Relaxed surfaces of RuMg3W4O16 (P2/c)

Miller indices refer to the conventional cell with roughly a = 9.9 Å, b = 5.7 Å, c = 10.5 Å, beta = 117.9°. A slab's termination, or an adsorbate's site, needn't be the most stable one. Unless it was free, the lattice is the bulk crystal's, which may come from another functional.

A (010) slab with CO added as an adsorbate (1 C, 12 Mg, 65 O, 4 Ru and 16 W atoms), relaxed in r2SCAN+U with the first 32 atoms held:
98
Lattice="9.8842 0 0 -4.9369 9.3295 0 0 0 24.7724" pbc="T T F"
O 2.803 1.059 6.073
O 7.715 1.142 6.107
O -0.303 3.523 6.107
O 4.609 3.606 6.074
O 2.846 5.848 6.137
O -0.37 8.147 6.135
O -2.067 5.78 6.226
O 4.542 8.214 6.227
Ru 6.179 6.997 6.34
Mg 1.27 2.317 6.635
Mg 6.142 2.349 6.636
Mg 1.237 6.998 6.67
W 8.597 0.069 7.222
W -1.186 4.597 7.222
W 3.728 4.697 7.171
W -1.253 9.296 7.169
O 0.273 1.041 7.689
O 5.17 1.026 7.664
O 2.241 3.639 7.663
O 7.139 3.624 7.69
O 0.338 5.651 7.727
O 5.297 5.763 7.657
O -2.823 8.231 7.657
O 2.136 8.345 7.727
O 2.766 0.953 8.823
O 4.644 3.711 8.823
O 7.722 1.037 8.893
O -0.313 3.628 8.894
O -2.129 5.68 8.934
O 2.771 5.702 8.9
O -0.299 8.293 8.9
O 4.601 8.316 8.934
W 1.248 4.683 9.347
W 6.21 4.699 9.301
W -3.736 9.296 9.3
W 1.224 9.312 9.347
Mg 3.705 2.334 10.07
Mg -1.213 6.989 10.202
Mg 3.686 7.003 10.198
Ru 8.646 2.332 10.315
O 0.467 1.192 10.405
O 5.414 1.224 10.41
O 1.997 3.442 10.408
O 6.942 3.471 10.403
O 0.505 5.84 10.486
O 5.411 5.847 10.459
O -2.939 8.148 10.459
O 1.971 8.159 10.488
O 2.972 1.177 11.782
O 7.882 1.184 11.824
O -0.469 3.484 11.814
O 4.436 3.493 11.785
O -0.473 8.113 11.85
O -2 5.857 11.875
O 2.948 5.892 11.853
O 4.474 8.139 11.879
Ru 6.18 6.998 11.962
Mg 1.255 2.323 12.071
Mg 6.152 2.344 12.076
Mg 1.239 7.006 12.196
W 3.717 0.017 12.919
W 3.688 4.653 12.923
W 8.674 0.03 12.981
W -1.255 4.634 12.979
O 7.077 3.65 13.344
O 0.331 1.02 13.352
O 5.24 1.035 13.373
O 2.166 3.63 13.36
O 0.3 5.649 13.432
O 5.258 5.7 13.378
O -2.786 8.295 13.374
O 2.17 8.381 13.449
O 2.796 0.992 14.536
O 4.607 3.674 14.54
O 7.742 1.093 14.648
O -0.339 3.579 14.608
O -2.194 5.702 14.584
O 2.709 5.684 14.589
O -0.245 8.302 14.589
O 4.666 8.296 14.595
W 6.129 4.727 15.042
W -3.651 9.267 15.048
W 6.171 0.025 15.116
W 1.201 4.633 15.085
Mg 3.69 2.34 15.605
Mg -1.196 6.979 15.638
Mg 3.662 7.004 15.635
O 0.425 1.111 16.069
O 5.254 1.155 16.14
Ru 8.6 2.266 16.05
O 2.092 3.493 16.124
O 6.993 3.548 16.06
O 5.251 5.809 16.149
O 0.34 5.738 16.182
O -2.77 8.185 16.151
O 2.096 8.224 16.18
C 7.984 1.402 17.522
O 7.662 0.923 18.519

A (010) slab with H2O added as an adsorbate (2 H, 12 Mg, 65 O, 4 Ru and 16 W atoms), relaxed in r2SCAN+U with the first 32 atoms held:
99
Lattice="9.8842 0 0 -4.9369 9.3295 0 0 0 24.7724" pbc="T T F"
O 2.803 1.059 6.073
O 7.715 1.142 6.107
O -0.303 3.523 6.107
O 4.609 3.606 6.074
O 2.846 5.848 6.137
O -0.37 8.147 6.135
O -2.067 5.78 6.226
O 4.542 8.214 6.227
Ru 6.179 6.997 6.34
Mg 1.27 2.317 6.635
Mg 6.142 2.349 6.636
Mg 1.237 6.998 6.67
W 8.597 0.069 7.222
W -1.186 4.597 7.222
W 3.728 4.697 7.171
W -1.253 9.296 7.169
O 0.273 1.041 7.689
O 5.17 1.026 7.664
O 2.241 3.639 7.663
O 7.139 3.624 7.69
O 0.338 5.651 7.727
O 5.297 5.763 7.657
O -2.823 8.231 7.657
O 2.136 8.345 7.727
O 2.766 0.953 8.823
O 4.644 3.711 8.823
O 7.722 1.037 8.893
O -0.313 3.628 8.894
O -2.129 5.68 8.934
O 2.771 5.702 8.9
O -0.299 8.293 8.9
O 4.601 8.316 8.934
W 1.246 4.685 9.348
W 6.21 4.699 9.301
W -3.733 9.288 9.3
W 1.223 9.312 9.349
Mg 3.705 2.332 10.073
Mg -1.211 6.99 10.221
Mg 3.68 6.992 10.194
Ru -1.235 2.337 10.298
O 0.473 1.194 10.399
O 5.407 1.219 10.414
O 1.994 3.439 10.404
O 6.939 3.468 10.401
O 0.501 5.84 10.49
O 5.417 5.847 10.462
O -2.93 8.149 10.466
O 1.96 8.152 10.488
O 2.986 1.174 11.831
O 7.877 1.163 11.758
O -0.477 3.475 11.823
O 4.414 3.493 11.782
O 4.481 8.108 11.814
O -1.987 5.854 11.89
O 2.928 5.892 11.856
O -0.456 8.135 11.916
Ru -3.693 6.989 11.966
Mg 1.257 2.321 12.055
Mg 6.139 2.345 12.069
Mg 1.231 6.99 12.219
W 8.702 0.022 12.902
W 3.648 4.636 12.927
W 3.718 0.025 12.989
W -1.273 4.608 12.997
O 0.349 0.995 13.307
O 7.037 3.665 13.329
O 5.24 1.098 13.444
O 2.128 3.621 13.356
O 5.226 5.703 13.376
O -2.758 8.283 13.407
O 2.167 8.408 13.442
O 0.264 5.655 13.46
O 7.79 1.178 14.425
O 4.546 3.691 14.536
O 4.653 8.271 14.512
O 2.74 1.006 14.597
O -0.39 3.56 14.631
O -2.216 5.691 14.616
O 2.654 5.674 14.587
O -0.21 8.428 14.71
W 6.08 4.752 15.034
W 6.315 0.113 15.064
W 1.138 4.621 15.107
W -3.718 9.276 15.074
Mg 3.636 2.373 15.619
Mg -1.209 7.021 15.613
Mg 3.672 6.981 15.57
Ru 8.37 2.164 16.025
O 6.855 3.499 16.028
O 0.224 1.003 16.102
O 2.047 3.492 16.144
O 2.212 8.309 16.123
O 0.31 5.759 16.192
O 5.211 5.821 16.161
O -2.832 8.183 16.16
O 5.239 1.244 16.311
H 5.869 1.575 16.997
O 7.621 1.622 17.725
H 8.007 0.804 18.062

A (010) slab with H2O added as an adsorbate (2 H, 12 Mg, 65 O, 4 Ru and 16 W atoms), relaxed in r2SCAN+U with the first 32 atoms held:
99
Lattice="9.8842 0 0 -4.9369 9.3295 0 0 0 24.7724" pbc="T T F"
O 2.803 1.059 6.073
O 7.715 1.142 6.107
O -0.303 3.523 6.107
O 4.609 3.606 6.074
O 2.846 5.848 6.137
O -0.37 8.147 6.135
O -2.067 5.78 6.226
O 4.542 8.214 6.227
Ru 6.179 6.997 6.34
Mg 1.27 2.317 6.635
Mg 6.142 2.349 6.636
Mg 1.237 6.998 6.67
W 8.597 0.069 7.222
W -1.186 4.597 7.222
W 3.728 4.697 7.171
W -1.253 9.296 7.169
O 0.273 1.041 7.689
O 5.17 1.026 7.664
O 2.241 3.639 7.663
O 7.139 3.624 7.69
O 0.338 5.651 7.727
O 5.297 5.763 7.657
O -2.823 8.231 7.657
O 2.136 8.345 7.727
O 2.766 0.953 8.823
O 4.644 3.711 8.823
O 7.722 1.037 8.893
O -0.313 3.628 8.894
O -2.129 5.68 8.934
O 2.771 5.702 8.9
O -0.299 8.293 8.9
O 4.601 8.316 8.934
W 1.248 4.683 9.349
W 6.21 4.698 9.299
W -3.736 9.297 9.301
W 1.224 9.313 9.346
Mg 3.7 2.334 10.071
Mg -1.212 6.992 10.197
Mg 3.685 7.005 10.2
Ru 8.651 2.329 10.315
O 0.469 1.191 10.407
O 5.41 1.225 10.407
O 1.996 3.445 10.414
O 6.945 3.471 10.401
O 0.504 5.84 10.488
O 5.407 5.845 10.455
O -2.938 8.146 10.456
O 1.968 8.158 10.488
O 2.96 1.174 11.778
O 7.886 1.172 11.816
O -0.453 3.476 11.819
O 4.435 3.499 11.787
O -1.994 5.853 11.864
O 2.942 5.894 11.862
O -0.481 8.109 11.859
O 4.473 8.122 11.89
Ru 6.182 6.991 11.958
Mg 1.26 2.32 12.094
Mg 6.155 2.339 12.059
Mg 1.235 7.01 12.198
W 3.699 0.016 12.922
W 3.71 4.669 12.927
W 8.662 0.018 12.985
W -1.256 4.632 12.967
O 7.092 3.641 13.327
O 0.327 0.995 13.359
O 5.216 1.059 13.356
O 2.185 3.637 13.396
O 0.312 5.628 13.447
O 5.279 5.696 13.371
O -2.795 8.28 13.377
O 2.145 8.394 13.445
O 2.777 0.976 14.531
O 4.612 3.693 14.548
O 7.758 1.115 14.613
O -0.328 3.585 14.631
O -2.169 5.697 14.57
O 2.724 5.722 14.604
O -0.251 8.329 14.595
O 4.633 8.266 14.637
W 6.156 4.717 15.044
W 6.163 0.082 15.089
W 1.242 4.663 15.087
W -3.677 9.234 15.055
Mg 3.67 2.342 15.552
Mg -1.196 6.991 15.617
Mg 3.655 6.993 15.82
Ru -1.211 2.327 15.925
O 7.04 3.537 16.041
O 0.42 1.11 16.064
O 5.269 1.228 16.119
O 2.119 3.531 16.159
O 0.372 5.772 16.205
O 5.327 5.794 16.175
O -2.768 8.176 16.164
O 2.072 8.336 16.206
O 2.94 6.221 17.623
H 1.972 6.273 17.576
H 3.152 5.295 17.779

A (010) slab with H2O added as an adsorbate (2 H, 12 Mg, 65 O, 4 Ru and 16 W atoms), relaxed in r2SCAN+U with the first 32 atoms held:
99
Lattice="9.8842 0 0 -4.9369 9.3295 0 0 0 24.7724" pbc="T T F"
O 2.803 1.059 6.073
O 7.715 1.142 6.107
O -0.303 3.523 6.107
O 4.609 3.606 6.074
O 2.846 5.848 6.137
O -0.37 8.147 6.135
O -2.067 5.78 6.226
O 4.542 8.214 6.227
Ru 6.179 6.997 6.34
Mg 1.27 2.317 6.635
Mg 6.142 2.349 6.636
Mg 1.237 6.998 6.67
W 8.597 0.069 7.222
W -1.186 4.597 7.222
W 3.728 4.697 7.171
W -1.253 9.296 7.169
O 0.273 1.041 7.689
O 5.17 1.026 7.664
O 2.241 3.639 7.663
O 7.139 3.624 7.69
O 0.338 5.651 7.727
O 5.297 5.763 7.657
O -2.823 8.231 7.657
O 2.136 8.345 7.727
O 2.766 0.953 8.823
O 4.644 3.711 8.823
O 7.722 1.037 8.893
O -0.313 3.628 8.894
O -2.129 5.68 8.934
O 2.771 5.702 8.9
O -0.299 8.293 8.9
O 4.601 8.316 8.934
W 1.248 4.683 9.348
W 6.209 4.7 9.3
W -3.736 9.294 9.301
W 1.225 9.311 9.347
Mg 3.703 2.33 10.067
Mg -1.212 6.989 10.202
Mg 3.685 7.007 10.205
Ru -1.235 2.333 10.308
O 0.469 1.194 10.402
O 5.411 1.224 10.407
O 1.998 3.442 10.411
O 6.942 3.472 10.403
O 0.504 5.836 10.491
O 5.41 5.847 10.46
O -2.939 8.146 10.46
O 1.967 8.155 10.487
O 2.974 1.173 11.785
O 7.878 1.181 11.803
O -0.47 3.479 11.817
O 4.436 3.493 11.785
O -2.001 5.851 11.879
O 2.941 5.884 11.864
O -0.473 8.105 11.855
O 4.475 8.137 11.873
Ru 6.179 6.996 11.965
Mg 1.259 2.319 12.074
Mg 6.154 2.337 12.067
Mg 1.233 6.996 12.205
W 3.72 0.013 12.924
W 3.701 4.651 12.925
W 8.668 0.039 12.972
W -1.275 4.618 12.979
O 0.339 1.013 13.344
O 7.063 3.648 13.348
O 5.238 1.046 13.364
O 2.169 3.628 13.383
O 5.25 5.706 13.384
O -2.777 8.29 13.382
O 2.179 8.358 13.437
O 0.294 5.618 13.459
O 2.799 0.992 14.541
O 4.603 3.685 14.55
O 7.75 1.107 14.578
O -0.35 3.548 14.616
O -2.196 5.697 14.589
O 2.69 5.69 14.611
O -0.219 8.319 14.591
O 4.668 8.298 14.587
W 6.216 0.059 15.089
W 1.21 4.62 15.08
W 6.127 4.731 15.067
W -3.66 9.27 15.053
Mg 3.714 2.327 15.587
Mg -1.195 7 15.598
Mg 3.666 7.021 15.626
Ru -1.232 2.346 16.012
O 0.409 1.112 16.08
O 5.313 1.191 16.129
O 2.1 3.481 16.147
O 7.01 3.568 16.08
O 0.313 5.698 16.213
O 5.235 5.812 16.168
O -2.768 8.19 16.155
O 2.143 8.279 16.187
H -0.292 4.33 17.445
H 0.606 3.1 17.562
O -0.326 3.373 17.637

A (010) slab (12 Mg, 64 O, 4 Ru and 16 W atoms), relaxed in r2SCAN+U with the first 32 atoms held:
96
Lattice="9.8842 0 0 -4.9369 9.3295 0 0 0 24.7724" pbc="T T F"
O 2.803 1.059 6.073
O 7.715 1.142 6.107
O -0.303 3.523 6.107
O 4.609 3.606 6.074
O 2.846 5.848 6.137
O -0.37 8.147 6.135
O -2.067 5.78 6.226
O 4.542 8.214 6.227
Ru 6.179 6.997 6.34
Mg 1.27 2.317 6.635
Mg 6.142 2.349 6.636
Mg 1.237 6.998 6.67
W 8.597 0.069 7.222
W -1.186 4.597 7.222
W 3.728 4.697 7.171
W -1.253 9.296 7.169
O 0.273 1.041 7.689
O 5.17 1.026 7.664
O 2.241 3.639 7.663
O 7.139 3.624 7.69
O 0.338 5.651 7.727
O 5.297 5.763 7.657
O -2.823 8.231 7.657
O 2.136 8.345 7.727
O 2.766 0.953 8.823
O 4.644 3.711 8.823
O 7.722 1.037 8.893
O -0.313 3.628 8.894
O -2.129 5.68 8.934
O 2.771 5.702 8.9
O -0.299 8.293 8.9
O 4.601 8.316 8.934
W 1.248 4.683 9.348
W 6.209 4.7 9.301
W -3.736 9.295 9.301
W 1.225 9.311 9.348
Mg 3.705 2.332 10.067
Mg -1.212 6.99 10.203
Mg 3.684 7.004 10.203
Ru 8.647 2.333 10.311
O 0.468 1.194 10.402
O 5.412 1.223 10.409
O 1.998 3.442 10.409
O 6.942 3.471 10.402
O 0.505 5.838 10.489
O 5.41 5.847 10.459
O -2.938 8.147 10.46
O 1.968 8.156 10.489
O 2.974 1.174 11.784
O 7.878 1.182 11.813
O -0.468 3.483 11.814
O 4.436 3.492 11.784
O -2 5.859 11.871
O 2.943 5.888 11.864
O -0.47 8.107 11.864
O 4.472 8.136 11.87
Ru 6.179 6.997 11.962
Mg 1.257 2.327 12.071
Mg 6.153 2.339 12.071
Mg 1.236 6.997 12.207
W 3.716 0.019 12.925
W 3.693 4.647 12.925
W 8.677 0.035 12.971
W -1.268 4.63 12.972
O 0.338 1.016 13.338
O 7.071 3.65 13.338
O 5.24 1.038 13.374
O 2.17 3.628 13.374
O 0.298 5.618 13.45
O 5.254 5.701 13.379
O -2.781 8.294 13.379
O 2.174 8.377 13.449
O 2.806 0.985 14.545
O 4.603 3.68 14.545
O 7.764 1.1 14.615
O -0.355 3.565 14.616
O -2.197 5.706 14.583
O 2.701 5.692 14.61
O -0.228 8.304 14.61
O 4.67 8.289 14.582
W 6.195 0.033 15.103
W 1.214 4.632 15.104
W 6.128 4.733 15.051
W -3.655 9.262 15.051
Mg 3.704 2.333 15.601
Mg -1.199 6.98 15.637
Mg 3.672 7.015 15.637
Ru 8.647 2.332 15.934
O 0.4 1.115 16.048
O 7.01 3.55 16.047
O 5.313 1.184 16.136
O 2.097 3.481 16.137
O 0.334 5.725 16.2
O 5.246 5.807 16.166
O -2.773 8.188 16.166
O 2.139 8.27 16.199
